Relaxed surfaces of ZrSc2N3 (I4/mmm)

Miller indices refer to the conventional cell with roughly a = 3.2 Å, c = 13.6 Å. A slab's termination, or an adsorbate's site, needn't be the most stable one. Unless it was free, the lattice is the bulk crystal's, which may come from another functional.

A (110) slab (12 N, 8 Sc and 4 Zr atoms), relaxed in RPBE:
24
Lattice="4.5718 0 0 -2.2859 6.8345 0 0 0 21.8578" pbc="T T F"
N 2.286 0 7.499
N 0 2.26 7.518
N 2.286 4.574 7.518
Zr 0 0 7.611
Sc 2.286 2.303 7.588
Sc 0 4.532 7.588
N 0 0 9.734
Zr 2.286 0 9.82
Sc 0 2.313 9.8
N 2.286 2.278 9.765
Sc 2.286 4.521 9.8
N 0 4.557 9.765
Zr 0 0 12.038
N 2.286 0 12.124
N 0 2.278 12.093
Sc 2.286 2.313 12.058
Sc 0 4.521 12.058
N 2.286 4.557 12.093
Zr 2.286 0 14.247
Sc 0 2.303 14.269
N 2.286 2.26 14.34
Sc 2.286 4.532 14.269
N 0 4.574 14.34
N 0 0 14.359

A (110) slab with H added as an adsorbate (1 H, 24 N, 16 Sc and 8 Zr atoms), relaxed in RPBE with the first 24 atoms held:
49
Lattice="2.2859 6.8345 0 -9.1437 0 0 0 0 21.8578" pbc="T T F"
N -6.858 0 6.249
N -2.286 0 6.249
Sc -6.858 2.303 6.338
N -4.572 2.26 6.268
Sc -2.286 2.303 6.338
N 0 2.26 6.268
Sc -4.572 4.532 6.338
Sc 0 4.532 6.338
N -6.858 4.574 6.268
N -2.286 4.574 6.268
Zr -4.572 0 6.361
Zr 0 0 6.361
N -4.572 0 8.484
N 0 0 8.484
N -6.858 2.278 8.515
N -2.286 2.278 8.515
N -4.572 4.557 8.515
N 0 4.557 8.515
Zr -6.858 0 8.57
Zr -2.286 0 8.57
Sc -4.572 2.313 8.55
Sc 0 2.313 8.55
Sc -6.858 4.521 8.55
Sc -2.286 4.521 8.55
Zr -4.534 0 10.814
N -2.286 0 10.844
Zr -0.038 0 10.814
Sc -6.861 2.313 10.822
N -4.57 2.275 10.849
Sc -2.284 2.291 10.84
N -0.002 2.272 10.848
Sc -4.569 4.521 10.822
Sc -0.003 4.543 10.84
N -6.86 4.559 10.849
N -2.284 4.563 10.848
N -6.858 0 10.878
Zr -6.858 0 12.999
Sc -4.568 2.304 13.041
Sc -0.004 2.309 13.04
Sc -6.862 4.531 13.041
Sc -2.282 4.525 13.04
N -4.582 0.002 13.079
N -6.858 2.257 13.083
N -2.287 2.273 13.068
N -4.572 4.577 13.083
N 0.001 4.561 13.068
N -6.848 6.832 13.079
Zr -2.286 0 13.272
H 0.004 6.833 15.212

A (110) slab with H added as an adsorbate (1 H, 24 N, 16 Sc and 8 Zr atoms), relaxed in RPBE with the first 24 atoms held:
49
Lattice="2.2859 6.8345 0 -9.1437 0 0 0 0 21.8578" pbc="T T F"
N -6.858 0 6.249
N -2.286 0 6.249
Sc -6.858 2.303 6.338
N -4.572 2.26 6.268
Sc -2.286 2.303 6.338
N 0 2.26 6.268
Sc -4.572 4.532 6.338
Sc 0 4.532 6.338
N -6.858 4.574 6.268
N -2.286 4.574 6.268
Zr -4.572 0 6.361
Zr 0 0 6.361
N -4.572 0 8.484
N 0 0 8.484
N -6.858 2.278 8.515
N -2.286 2.278 8.515
N -4.572 4.557 8.515
N 0 4.557 8.515
Zr -6.858 0 8.57
Zr -2.286 0 8.57
Sc -4.572 2.313 8.55
Sc 0 2.313 8.55
Sc -6.858 4.521 8.55
Sc -2.286 4.521 8.55
Sc -6.861 2.341 10.843
Sc -2.282 2.317 10.822
N 0.002 2.279 10.848
Sc -4.601 4.517 10.84
Sc 0.029 4.519 10.838
N -6.857 4.566 10.788
N -2.286 4.56 10.834
Zr -6.856 6.803 10.818
Zr -2.288 6.832 10.803
N -4.575 2.275 10.85
N -4.575 6.829 10.877
N 0.002 6.831 10.878
Sc -4.569 2.304 13.042
Sc -0.002 2.303 13.039
Sc -2.288 4.53 13.024
Zr -4.576 6.833 13.019
Zr 0.004 6.823 13.019
N -0.001 0.022 13.065
N -6.858 2.23 13.071
N -2.286 2.256 13.078
N -4.545 4.571 13.064
N -0.026 4.582 13.064
N -2.285 6.833 13.087
Sc -6.856 4.524 13.344
H -6.856 4.595 15.249
